Relaxed structures from a DFT study of an O vacancy near the interface of Al2O3 on Al0.25Ga0.75N(0001)

They can include metastable forms and reference structures, such as a clean host or a free molecule. Learned potentials proposed many of the starting structures, and made any amorphous part.

A periodic cell (Al142Ga112H8N150O157, charge +2), relaxed in HSE06:
569
Lattice="11.037 11.47 0 -11.92 11.47 0 -0.3357 -0.4538 23.5157" pbc="T T T"
N -8.429 12.354 0.016
N 3.057 12.351 0.025
N -6.347 14.65 0.045
N 2.528 3.994 0.13
N -0.528 4.788 0.135
N -3.639 5.484 0.09
N 0.806 10.085 0.07
N 5.137 14.645 0.053
N 2.09 15.469 0.123
N -0.97 16.263 0.121
N -4.08 16.963 0.074
N 0.366 21.56 0.063
N 0.356 1.679 0.213
N 4.71 6.288 0.214
N -4.557 8.588 0.19
N 6.925 8.588 0.2
N -0.082 13.151 0.204
N -3.198 13.868 0.158
N 8.283 13.862 0.172
N 4.268 17.764 0.215
N 1.739 7.079 0.297
N -1.443 7.846 0.317
N -7.528 9.33 0.254
N 3.963 9.331 0.282
N -2.359 10.919 0.335
N 9.117 10.914 0.343
N -5.385 11.634 0.322
N 6.099 11.63 0.334
N 1.294 18.552 0.283
N -1.876 19.31 0.333
Al -6.749 12.929 0.73
Al 4.735 12.923 0.74
Ga -9.739 13.645 0.733
Ga 1.744 13.647 0.725
Ga -4.574 15.188 0.692
Ga 6.906 15.177 0.709
Ga -1.001 3 0.769
Ga 1.225 5.253 0.817
Ga -1.904 6.003 0.815
Ga -4.944 6.764 0.791
Ga -8.912 10.624 0.761
Ga 2.573 10.62 0.77
Ga -0.517 11.339 0.81
Ga -1.444 14.474 0.753
Ga -7.602 15.934 0.776
Ga 3.877 15.933 0.772
Ga 0.779 16.725 0.806
Ga -2.351 17.468 0.812
Ga -5.383 18.231 0.791
Ga -0.961 22.805 0.813
Al 3.49 7.574 0.86
Ga 0.352 8.347 0.854
Ga -2.811 9.092 0.901
Ga 8.67 9.085 0.91
Al -5.812 9.836 0.863
Al 5.677 9.833 0.885
Al -3.637 12.189 0.884
Al 7.844 12.181 0.896
Al 3.041 19.047 0.852
Ga -0.086 19.823 0.855
N -0.968 2.969 2.721
N 4.307 4.492 2.736
N -4.962 6.801 2.743
N 6.514 6.798 2.747
N 3.394 7.561 2.747
N -5.824 9.893 2.749
N -8.933 10.672 2.723
N 2.548 10.668 2.729
N -6.756 12.867 2.676
N 4.726 12.863 2.682
N -9.773 13.64 2.709
N 1.709 13.64 2.7
N -1.41 14.441 2.706
N -4.531 15.198 2.692
N 6.951 15.196 2.702
N 3.869 15.962 2.73
N 2.951 19.035 2.738
N 1.234 5.302 2.77
N -1.872 6.016 2.77
N 0.387 8.307 2.797
N -2.758 9.092 2.819
N 8.719 9.089 2.826
N 5.659 9.89 2.767
N -0.532 11.372 2.753
N 10.944 11.372 2.757
N -3.684 12.155 2.761
N 7.796 12.152 2.773
N 0.792 16.775 2.758
N -2.316 17.484 2.767
N -0.054 19.781 2.796
Ga -7.617 9.371 3.343
Al -5.424 11.658 3.334
Al 6.057 11.653 3.348
Al -8.483 12.404 3.34
Al 2.996 12.402 3.337
Ga -0.081 13.171 3.349
Ga -3.192 13.95 3.349
Ga -6.29 14.667 3.323
Ga 5.189 14.663 3.321
Ga 2.1 15.448 3.338
Ga 4.303 17.756 3.35
Ga 0.362 1.696 3.361
Ga 2.544 3.976 3.352
Ga -0.534 4.748 3.384
Ga -3.653 5.505 3.358
Ga 4.746 6.283 3.362
Al 1.678 7.045 3.378
Ga -1.414 7.81 3.383
Ga -4.531 8.583 3.403
Ga 6.949 8.576 3.415
Ga 3.865 9.365 3.355
Ga 0.806 10.116 3.397
Ga -2.319 10.894 3.386
Ga 9.16 10.887 3.397
Ga 8.289 13.943 3.36
Ga -0.977 16.219 3.376
Ga -4.096 16.973 3.36
Al 1.232 18.517 3.371
Ga -1.857 19.276 3.383
Ga 0.362 21.587 3.398
N 6.072 11.649 5.25
N -5.407 11.656 5.237
N 0.308 1.724 5.323
N -2.703 2.477 5.322
N 2.535 3.979 5.308
N -0.558 4.71 5.348
N -3.675 5.55 5.316
N -6.692 6.32 5.31
N 4.784 6.315 5.324
N 1.659 7.037 5.281
N -1.446 7.843 5.339
N -7.647 9.395 5.296
N 3.833 9.386 5.309
N -10.661 10.132 5.345
N 0.822 10.129 5.346
N -2.31 10.848 5.342
N -8.523 12.374 5.261
N 2.958 12.37 5.256
N -0.134 13.199 5.309
N -3.146 13.953 5.31
N -6.286 14.691 5.286
N 5.195 14.685 5.28
N 2.095 15.451 5.291
N -1.001 16.182 5.336
N -4.118 17.017 5.316
N 1.213 18.51 5.27
N -1.894 19.311 5.335
N -4.496 8.57 5.357
N 6.981 8.563 5.367
N 9.166 10.841 5.352
Al -0.981 2.96 5.943
Ga -4.074 3.736 5.904
Ga 4.309 4.509 5.901
Ga -1.88 6.03 5.911
Al -4.958 6.814 5.899
Al 6.521 6.807 5.913
Ga -8.063 7.59 5.898
Ga 3.421 7.583 5.923
Ga 0.349 8.331 5.932
Al -2.748 9.096 5.914
Al 8.727 9.088 5.932
Ga -5.857 9.878 5.9
Ga 5.625 9.868 5.917
Al -8.937 10.637 5.919
Al 2.549 10.635 5.922
Ga -0.532 11.397 5.947
Ga 7.836 12.149 5.923
Ga -3.642 12.16 5.91
Ga -6.751 12.906 5.897
Ga 4.727 12.9 5.898
Ga 1.651 13.668 5.932
Al -1.424 14.435 5.935
Ga -4.514 15.208 5.913
Ga 3.869 15.978 5.875
Ga 0.772 16.727 5.937
Ga -2.324 17.5 5.916
Ga -0.105 19.802 5.929
Ga -0.098 -0.08 5.962
Ga 2.09 2.199 5.951
Ga 1.217 5.257 5.95
N -4.959 6.823 7.797
N 6.52 6.809 7.803
N -2.727 9.118 7.817
N 8.742 9.107 7.832
N -8.923 10.616 7.824
N 2.566 10.615 7.827
N -1.431 14.387 7.848
N 3.819 15.969 7.819
N -0.071 -0.045 7.926
N 2.051 2.24 7.942
N -0.989 2.912 7.861
N -4.053 3.711 7.862
N 4.25 4.5 7.851
N 1.237 5.233 7.936
N -1.869 6.022 7.863
N -8.065 7.634 7.852
N 3.416 7.623 7.885
N 0.352 8.321 7.891
N -5.904 9.889 7.854
N 5.574 9.877 7.87
N -0.495 11.434 7.912
N -3.644 12.19 7.874
N 7.83 12.179 7.886
N -6.766 12.925 7.853
N 4.712 12.92 7.853
N 1.616 13.707 7.911
N -4.495 15.178 7.87
N 0.8 16.702 7.915
N -2.312 17.49 7.86
N -0.108 19.796 7.88
Al -2.746 2.456 8.436
Ga -3.651 5.53 8.431
Ga -6.751 6.305 8.373
Ga 4.747 6.303 8.42
Ga -4.522 8.644 8.403
Ga 6.953 8.619 8.434
Al -3.179 13.933 8.448
Ga -6.303 14.716 8.44
Ga 5.174 14.711 8.424
Al 0.321 1.692 8.535
Al 2.552 3.986 8.5
Ga -0.578 4.723 8.488
Ga 1.67 7.047 8.522
Ga -1.422 7.811 8.463
Al -7.634 9.385 8.452
Al 3.847 9.38 8.474
Ga -10.682 10.1 8.528
Ga 0.813 10.107 8.517
Ga -2.284 10.916 8.463
Ga 9.181 10.891 8.501
Ga -5.424 11.673 8.489
Ga 6.047 11.662 8.497
Ga -8.527 12.397 8.498
Ga 2.947 12.402 8.502
Al -0.111 13.184 8.515
Al 2.121 15.449 8.462
Ga -1.021 16.199 8.492
Ga -4.086 16.999 8.46
Ga 1.218 18.53 8.485
Ga -1.873 19.27 8.499
N -2.73 2.485 10.318
N -6.752 6.286 10.295
N 4.752 6.283 10.343
N -3.15 13.955 10.336
N 2.606 4.009 10.442
N -3.691 5.563 10.402
N -1.418 7.79 10.429
N -4.527 8.731 10.353
N 6.929 8.694 10.371
N -7.635 9.413 10.354
N 3.84 9.412 10.378
N -2.248 10.928 10.419
N -6.333 14.754 10.383
N 5.155 14.751 10.366
N 2.202 15.464 10.377
N -4.117 17.012 10.41
N 0.292 1.69 10.497
N -0.643 4.708 10.476
N 1.669 7.014 10.525
N -10.643 10.052 10.5
N 0.852 10.062 10.494
N 9.191 10.897 10.462
N -5.459 11.684 10.457
N 6.004 11.674 10.469
N -8.549 12.365 10.475
N 2.919 12.375 10.479
N -0.132 13.193 10.466
N -1.053 16.183 10.468
N 1.224 18.505 10.458
N -1.872 19.24 10.45
Ga -5.03 6.89 10.837
Ga -4.089 3.731 10.893
Ga 6.494 6.864 10.949
Ga -8.026 7.598 10.942
Ga -2.703 9.162 10.918
Ga -4.523 15.198 10.913
Ga 0.78 16.68 10.879
Ga 2.084 2.222 11.027
Al -1.056 2.926 11.009
Al 4.366 4.573 11
Ga 1.175 5.201 10.976
Ga 3.484 7.596 10.99
Ga 8.731 9.108 10.999
Al -5.904 9.924 10.978
Al 5.589 9.897 10.98
Ga -3.642 12.183 11.042
Ga 7.817 12.175 11.033
Ga -6.791 12.99 11.016
Ga 4.674 12.992 11.019
Al -1.468 14.424 11.03
Al 3.926 16.039 10.961
Ga -1.959 6.048 11.066
Ga 0.342 8.279 11.113
Al -8.936 10.603 11.095
Al 2.558 10.618 11.117
Ga -0.476 11.357 11.105
Ga 1.646 13.723 11.058
Ga -0.117 19.73 11.136
Ga -11.997 11.285 11.181
Ga -2.391 17.487 11.162
O -5.071 7.409 12.604
H -3.594 12.186 12.584
H 7.825 12.329 12.575
O 6.585 7.307 12.722
O -6.215 9.917 12.72
O 5.354 9.857 12.725
O -4.577 14.843 12.749
O 4.288 16.237 12.725
O 0.729 16.469 12.713
O -1.116 2.897 12.841
O 0.821 4.98 12.834
O -7.732 7.451 12.767
O 3.836 7.459 12.797
O -2.378 9.026 12.808
O -7.143 13.477 12.849
O 4.319 13.518 12.843
O 6.921 14.931 12.751
O -7.236 16.223 12.771
O -2.873 20.414 12.822
O -8.918 10.79 12.891
O 2.628 10.816 12.922
O -0.17 10.887 12.937
O -1.507 14.449 12.858
O 1.922 2.42 12.984
O -2.584 6.321 13.014
O 1.449 13.91 12.989
O -2.914 17.57 13.001
O -0.207 19.349 13.05
O -0.717 22.199 12.998
O 0.176 7.959 13.061
Al -3.54 7.814 13.27
Al -3.777 19.088 13.548
Al 0.497 3.354 13.601
Al -6.331 8.298 13.634
Al -6.215 14.866 13.626
Al 5.266 14.875 13.608
Al -2.764 2.747 13.734
Al 5.316 8.24 13.698
Al -3.149 14.309 13.741
Al 0.069 15.046 13.67
Al 3.921 6.025 13.833
Al -0.758 9.433 13.785
Al 4.205 10.678 13.817
Al 3.512 17.47 13.783
Al 0.396 17.843 13.782
Al 0.678 6.423 13.863
Al -7.357 10.779 13.857
Al -1.364 20.631 13.937
Al -8.538 13.607 13.97
Al 2.909 13.671 13.977
Al -10.34 11.148 14.16
Al 1.21 11.263 14.214
Al -2.385 5.564 14.592
O -3.202 12.724 14.625
O 8.26 12.679 14.629
O -0.802 16.815 14.588
O 2.29 6.155 14.664
O -4.412 8.524 14.691
O 6.963 8.52 14.75
O 1.959 17.615 14.671
O -6.365 6.789 14.841
O -6.331 11.848 14.826
O 5.084 11.851 14.8
O 3.756 15.037 14.844
Al -2.586 17.163 14.791
O -0.696 5.969 14.889
O 5.075 6.739 14.921
O -7.254 9.311 14.865
O 4.246 9.271 14.869
O -7.773 14.983 14.854
O 0.478 0.909 14.972
O -2.387 3.89 15.032
O -8.756 12.118 14.958
O 2.639 12.236 15.018
O 6.311 14.332 15.037
O -2.883 15.407 15.049
O -2.316 19.065 14.98
O 0.766 9.721 15.105
O -1.919 10.119 15.076
O 9.496 10.171 15.114
O -0.011 12.28 15.085
O -5.217 14.371 15.081
O 0.316 21.158 15.137
Al 9.779 11.885 15.204
O 0.58 3.505 15.341
Al -1.743 11.894 15.297
Al 6.608 12.477 15.423
Al -4.845 12.555 15.429
O 0.41 14.822 15.402
O -3.954 5.763 15.478
O -4.401 17.303 15.509
Al -3.402 9.518 15.819
Al 8.021 9.498 15.825
Al -4.949 7.194 15.912
Al 6.501 7.207 16.007
Al -3.997 4.044 16.214
Al -4.407 15.6 16.184
Al -0.566 16.202 16.327
Al -0.319 4.815 16.387
O -4.132 10.965 16.41
O 7.245 10.95 16.38
Al -7.356 12.214 16.368
Al 4.071 12.215 16.352
Al 1.899 17.808 16.438
Al 0.517 1.989 16.536
Al 2.266 6.308 16.46
Al -7.429 9.017 16.566
Al 4.006 8.996 16.561
Al 0.113 13.404 16.573
Al -7.558 15.33 16.595
Al 3.906 15.33 16.599
O -1.126 1.219 16.738
O -8.949 8.09 16.722
O 2.463 8.076 16.711
O -3.312 8.039 16.781
Al 0.974 9.14 16.774
O -1.602 12.722 16.816
O -2.178 17.149 16.804
Al 0.563 20.586 16.772
O 0.287 17.6 16.881
Al -2.259 18.928 16.908
O 0.686 6.062 17.035
O -5.713 12.773 17.03
O 5.731 12.78 17.014
O -3.925 19.614 16.975
O -1.871 5.651 17.143
O -8.072 13.72 17.134
O 3.395 13.734 17.137
O -6.085 7.938 17.173
O 5.302 7.923 17.215
O -5.981 15.884 17.233
O 5.505 15.865 17.23
O 3.255 5.099 17.28
O -0.664 8.73 17.346
O 3.953 10.647 17.282
O -7.496 10.651 17.291
O 2.84 16.586 17.289
O -1.096 20.235 17.292
Al -1.805 7.374 17.383
O -0.274 3.402 17.569
O -0.649 14.87 17.55
O -3.027 3.51 17.658
O -3.422 15.17 17.666
Al -1.846 2.245 17.936
Al -4.71 11.724 17.932
Al 6.721 11.701 17.906
O -10.431 12.811 17.951
O 1.081 12.799 18.012
Al -2.303 13.856 17.965
O -9.894 9.806 18.353
O 1.573 9.816 18.354
O 8.075 12.464 18.625
Al -2.836 16.713 18.561
Al -2.458 4.906 18.677
O -3.427 12.585 18.663
Al -8.634 13.714 18.818
Al 2.815 13.697 18.811
Al -6.376 7.579 18.915
Al 5.076 7.573 18.942
O -2.178 18.578 18.851
Al -1.624 20.656 18.971
O -1.708 7.328 19.149
Al -1.169 9.222 19.12
O -5.568 10.701 19.086
O 5.91 10.676 19.081
Al -10.394 11.395 19.073
Al 1.097 11.385 19.121
Al -6.026 16.016 19.062
Al 5.417 15.993 19.073
O 2.093 3.582 19.207
O -7.712 8.72 19.209
O 3.755 8.733 19.237
O -2.805 10.035 19.185
Al -7.391 10.568 19.208
Al 4.094 10.565 19.213
O -0.622 10.933 19.233
O 1.665 15.066 19.209
O -1.063 22.377 19.168
Al 2.928 5.207 19.261
O -6.813 5.92 19.28
O 4.644 5.913 19.298
O 8.704 9.974 19.256
Al -0.162 14.838 19.342
Al 2.491 16.69 19.255
O 1.257 18.033 19.349
Al 0.267 3.339 19.351
O 1.705 6.567 19.409
O -8.532 11.996 19.44
O -0.936 2.026 19.487
O 2.972 11.992 19.467
O -1.36 13.539 19.492
O -7.139 14.668 19.528
O 4.329 14.655 19.535
O -1.27 16.312 19.487
Al 1.518 19.835 19.517
O -0.863 4.836 19.572
O -3.969 5.024 19.605
Al 1.986 8.377 19.556
Al 9.408 11.801 19.602
Al -2.072 11.873 19.576
O -4.387 16.587 19.576
Al 7.115 9.582 19.74
Al -0.615 18.037 19.691
Al -0.136 6.585 19.791
O -4.955 8.014 19.784
O 6.497 7.996 19.812
Al -4.365 9.62 19.754
O 0.217 8.475 20.034
O -0.309 19.89 19.953
O -10.337 11.124 21.007
O 1.176 11.119 21.031
O 0.545 3.503 21.226
O 3.051 5.016 21.181
O -7.502 10.525 21.168
O 4.011 10.531 21.193
O -5.213 13.473 21.227
O 6.277 13.489 21.227
O 0.108 15.004 21.22
O 2.607 16.51 21.172
O -9.415 8.59 21.331
O -2.643 11.992 21.296
O 8.838 11.977 21.311
O 2.113 8.586 21.382
O -8.516 13.661 21.421
O 2.966 13.669 21.438
Al -6.699 14.325 21.433
Al 4.776 14.318 21.445
O -6.13 16.147 21.42
O 5.332 16.146 21.437
O -2.543 3.754 21.493
O -0.626 6.28 21.52
O -4.243 9.661 21.512
O 7.229 9.66 21.509
O -2.987 15.233 21.48
Al -4.331 16.509 21.521
O -1.103 17.75 21.454
Al -3.908 5.012 21.584
O -3.473 6.807 21.609
O 4.834 7.55 21.609
O -6.65 7.557 21.586
O -1.471 9.194 21.585
Al 0.53 9.511 21.649
Al -8.746 11.838 21.551
Al 2.762 11.84 21.563
O -3.896 18.304 21.612
O -1.889 20.658 21.634
Al 0.04 20.986 21.625
Al -0.879 4.452 21.741
Al -1.33 15.93 21.724
Al 2.239 3.539 21.766
Al -4.851 7.975 21.763
Al 6.63 7.975 21.771
Al -3.597 13.508 21.779
Al 7.886 13.492 21.797
Al 1.799 15.024 21.756
Al 4.465 5.806 21.864
Al -7.802 8.923 21.907
Al 3.715 8.931 21.938
Al 4.018 17.286 21.87
Al -1.86 7.452 21.998
Al -2.73 10.392 22.035
Al 8.743 10.371 22.043
Al -2.286 18.921 22.022
H 0.013 1.207 22.71
H -0.424 12.675 22.7
H 1.376 6.647 22.794
H 5.791 11.149 22.826
H -5.691 11.165 22.814
H 0.925 18.122 22.78
